Relaxed crystal structures

HfWC2 (R-3m), relaxed in r2SCAN:
{"group": "R-3m", "cell": {"a": 3.165, "c": 15.569}, "sites": [["Hf", "3a", 0, 0, 0], ["W", "3b", 0, 0, 0.5], ["C", "6c", 0, 0, 0.2458]]}

HfTa4C4N (I4/m), relaxed in r2SCAN:
{"group": "I4/m", "cell": {"a": 7.106, "c": 4.462}, "sites": [["Hf", "2a", 0, 0, 0], ["Ta", "8h", 0.1909, 0.392, 0], ["N", "2b", 0, 0, 0.5], ["C", "8h", 0.303, 0.1015, 0]]}

HfTa2W2C5 (R-3m), relaxed in r2SCAN:
{"group": "R-3m", "cell": {"a": 3.095, "c": 39.626}, "sites": [["Hf", "3a", 0, 0, 0], ["W", "6c", 0, 0, 0.4005], ["Ta", "6c", 0, 0, 0.1349], ["C", "6c", 0, 0, 0.2984], ["C", "6c", 0, 0, 0.2333], ["C", "3b", 0, 0, 0.5]]}

HfW4C5 (P63/mmc), relaxed in r2SCAN:
{"group": "P6_3/mmc", "cell": {"a": 2.973, "c": 28.42}, "sites": [["Hf", "2a", 0, 0, 0], ["W", "4e", 0, 0, 0.1012], ["W", "4e", 0, 0, 0.2004], ["C", "4f", "1/3", "2/3", 0.0538], ["C", "4f", "1/3", "2/3", 0.1512], ["C", "2c", "1/3", "2/3", 0.25]]}

HfC (P63/mmc), relaxed in r2SCAN:
{"group": "P6_3/mmc", "cell": {"a": 3.26, "c": 5.738}, "sites": [["Hf", "2a", 0, 0, 0], ["C", "2c", "1/3", "2/3", 0.25]]}

HfTa3VC5 (Cm), relaxed in r2SCAN:
{"group": "Cm", "cell": {"a": 9.976, "b": 4.455, "c": 7.058, "beta": 135.17}, "sites": [["Hf", "2a", 0, 0, 0], ["V", "2a", 0.3996, 0, 0.1977], ["Ta", "2a", 0.6009, 0, 0.7973], ["Ta", "2a", 0.1961, 0, 0.5967], ["Ta", "2a", 0.7964, 0, 0.394], ["C", "2a", 0.5, 0, -0.0015], ["C", "2a", 0.8981, 0, 0.2013], ["C", "2a", 0.1005, 0, 0.7953], ["C", "2a", 0.6935, 0, 0.5917], ["C", "2a", 0.3023, 0, 0.4001]]}

HfTa3VC5 (Cm), no spin, relaxed in r2SCAN:
{"group": "Cm", "cell": {"a": 9.943, "b": 4.453, "c": 7.03, "beta": 135.07}, "sites": [["Hf", "2a", 0, 0, 0], ["V", "2a", 0.4003, 0, 0.1985], ["Ta", "2a", 0.6011, 0, 0.7991], ["Ta", "2a", 0.1973, 0, 0.5977], ["Ta", "2a", 0.7974, 0, 0.3957], ["C", "2a", 0.4996, 0, 0.0009], ["C", "2a", 0.8988, 0, 0.2022], ["C", "2a", 0.1022, 0, 0.7978], ["C", "2a", 0.6923, 0, 0.5909], ["C", "2a", 0.3032, 0, 0.3994]]}

HfTaBe4C4 (P-3m1), relaxed in r2SCAN:
{"group": "P-3m1", "cell": {"a": 3.147, "c": 20.58}, "sites": [["Hf", "2c", 0, 0, 0.1917], ["Ta", "2d", "1/3", "2/3", 0.0627], ["Be", "2d", "2/3", "1/3", 0.2885], ["Be", "2d", "1/3", "2/3", 0.3495], ["Be", "2c", 0, 0, 0.4098], ["Be", "2d", "2/3", "1/3", 0.4697], ["C", "1a", 0, 0, 0], ["C", "2d", "2/3", "1/3", 0.125], ["C", "2d", "1/3", "2/3", 0.2604], ["C", "2d", "2/3", "1/3", 0.3797], ["C", "1b", 0, 0, 0.5]]}

HfTa4C5 (R-3m), relaxed in r2SCAN:
{"group": "R-3m", "cell": {"a": 3.167, "c": 39.196}, "sites": [["Hf", "3a", 0, 0, 0], ["Ta", "6c", 0, 0, 0.4019], ["Ta", "6c", 0, 0, 0.1322], ["C", "6c", 0, 0, 0.2987], ["C", "6c", 0, 0, 0.231], ["C", "3b", 0, 0, 0.5]]}

HfTa2W2C5 (P3m1), relaxed in r2SCAN:
{"group": "P3m1", "cell": {"a": 3.08, "c": 13.398}, "sites": [["Hf", "1a", 0, 0, 0], ["W", "1c", "2/3", "1/3", 0.1996], ["W", "1c", "2/3", "1/3", 0.4074], ["Ta", "1a", 0, 0, 0.6042], ["Ta", "1b", "1/3", "2/3", 0.7978], ["C", "1b", "1/3", "2/3", 0.1053], ["C", "1b", "1/3", "2/3", 0.3041], ["C", "1b", "1/3", "2/3", 0.5033], ["C", "1c", "2/3", "1/3", 0.6956], ["C", "1c", "2/3", "1/3", 0.8981]]}
